Relaxed structures: P4/nmm LaOF(101) on Pnma MoO3(100)

1 cell of LaOF(101) on 2 of MoO3(100), with [010] along [001]; the film is strained by +4.2% and −3.9% in the plane and +0.1% along its normal. The learned potential PET-MAD placed the film on the substrate, for up to three pairs of terminations. DFT then relaxed up to 6 Å on each side of the interface, with the rest of the substrate held and the rest of the film rigid, and the same atoms of each slab alone.

The interface (12 F, 12 La, 12 Mo and 48 O atoms), relaxed in r2SCAN+rVV10:
84
Lattice="0 3.9015 0 -7.3737 0 0 0 0 53.76" pbc="T T F"
O -6.455 0.112 6.946
O -2.768 0.112 6.946
Mo -6.454 0.282 8.602
Mo -2.768 0.282 8.602
O -6.456 2.015 8.819
O -2.769 2.015 8.819
O -4.612 3.886 9.143
O -0.925 3.886 9.143
O -6.456 0.001 10.98
O -2.769 0.001 10.98
O -4.614 1.88 11.28
O -0.927 1.88 11.28
Mo -4.61 3.609 11.508
Mo -0.923 3.609 11.508
O -4.609 3.767 13.173
O -0.922 3.767 13.173
O -6.452 1.817 13.768
O -2.765 1.817 13.768
Mo -6.452 1.651 15.434
Mo -2.765 1.651 15.434
O -6.452 3.819 15.656
O -2.765 3.819 15.656
O -4.609 1.95 15.964
O -0.922 1.95 15.964
O -6.452 1.951 17.784
O -2.765 1.951 17.784
O -4.609 0.082 18.093
O -0.922 0.082 18.093
Mo -4.609 2.25 18.315
Mo -0.922 2.25 18.315
O -4.609 2.085 19.981
O -0.922 2.085 19.981
O -6.452 0.134 20.576
O -2.765 0.134 20.576
Mo -6.447 0.299 22.237
Mo -2.766 0.3 22.237
O -6.45 2.034 22.458
O -2.763 2.034 22.457
O -4.607 0.015 22.776
O -0.919 0.015 22.786
O -6.444 0 24.599
O -2.767 0.001 24.584
O -4.607 1.882 24.936
O -0.914 1.884 24.908
Mo -4.6 3.621 25.135
Mo -0.92 3.619 25.096
O -4.594 3.785 26.805
O -0.949 3.809 26.764
O -2.705 2.218 28.59
F -6.439 0.31 28.808
La -1.681 0.281 29.338
La -4.962 2.244 29.464
O -3.874 0.285 30.27
F -0.319 2.24 30.288
O -5.221 2.239 31.83
F -1.524 0.288 31.906
La -4.141 0.288 32.624
La -0.088 2.239 32.795
F -2.724 2.24 33.541
O -6.382 0.287 33.566
F -3.958 0.286 35.222
O -0.295 2.24 35.193
La -6.581 0.298 35.954
La -2.52 2.229 36.135
O -1.434 0.287 36.894
F -5.15 2.24 36.869
O -2.721 2.24 38.521
F -6.383 0.286 38.55
La -1.632 0.298 39.282
La -4.945 2.229 39.463
O -3.859 0.287 40.223
F -0.202 2.24 40.197
O -5.146 2.24 41.849
F -1.435 0.286 41.878
La -4.071 0.285 42.618
La -0.011 2.24 42.787
F -2.64 2.24 43.548
O -6.309 0.288 43.572
O -0.285 2.24 45.132
F -3.893 0.289 45.163
La -6.556 0.287 45.934
La -2.429 2.242 46.106
O -1.427 0.288 46.828
F -5.204 2.243 46.818

The strained slab of P4/nmm LaOF(101) alone (12 F, 12 La and 12 O atoms), relaxed in r2SCAN+rVV10:
36
Lattice="0 3.9015 0 -7.3737 0 0 0 0 32" pbc="T T F"
O -2.71 2.239 6.886
F -6.406 0.288 6.96
La -1.715 0.288 7.626
La -4.978 2.239 7.775
F -0.288 2.239 8.55
O -3.894 0.288 8.569
O -5.237 2.239 10.13
F -1.527 0.289 10.171
La -4.155 0.288 10.925
La -0.098 2.24 11.09
F -2.737 2.241 11.834
O -6.395 0.288 11.859
F -3.971 0.287 13.515
O -0.308 2.241 13.486
La -6.594 0.299 14.247
La -2.533 2.229 14.428
O -1.447 0.288 15.188
F -5.163 2.241 15.162
F -6.396 0.287 16.843
O -2.734 2.241 16.814
La -1.645 0.299 17.575
La -4.958 2.229 17.756
O -3.872 0.288 18.516
F -0.214 2.241 18.491
O -5.159 2.241 20.142
F -1.448 0.287 20.171
La -4.084 0.286 20.911
La -0.024 2.241 21.081
F -2.653 2.241 21.841
O -6.322 0.289 21.865
O -0.298 2.241 23.426
F -3.906 0.29 23.456
La -6.569 0.288 24.227
La -2.441 2.242 24.399
O -1.44 0.288 25.121
F -5.217 2.244 25.111
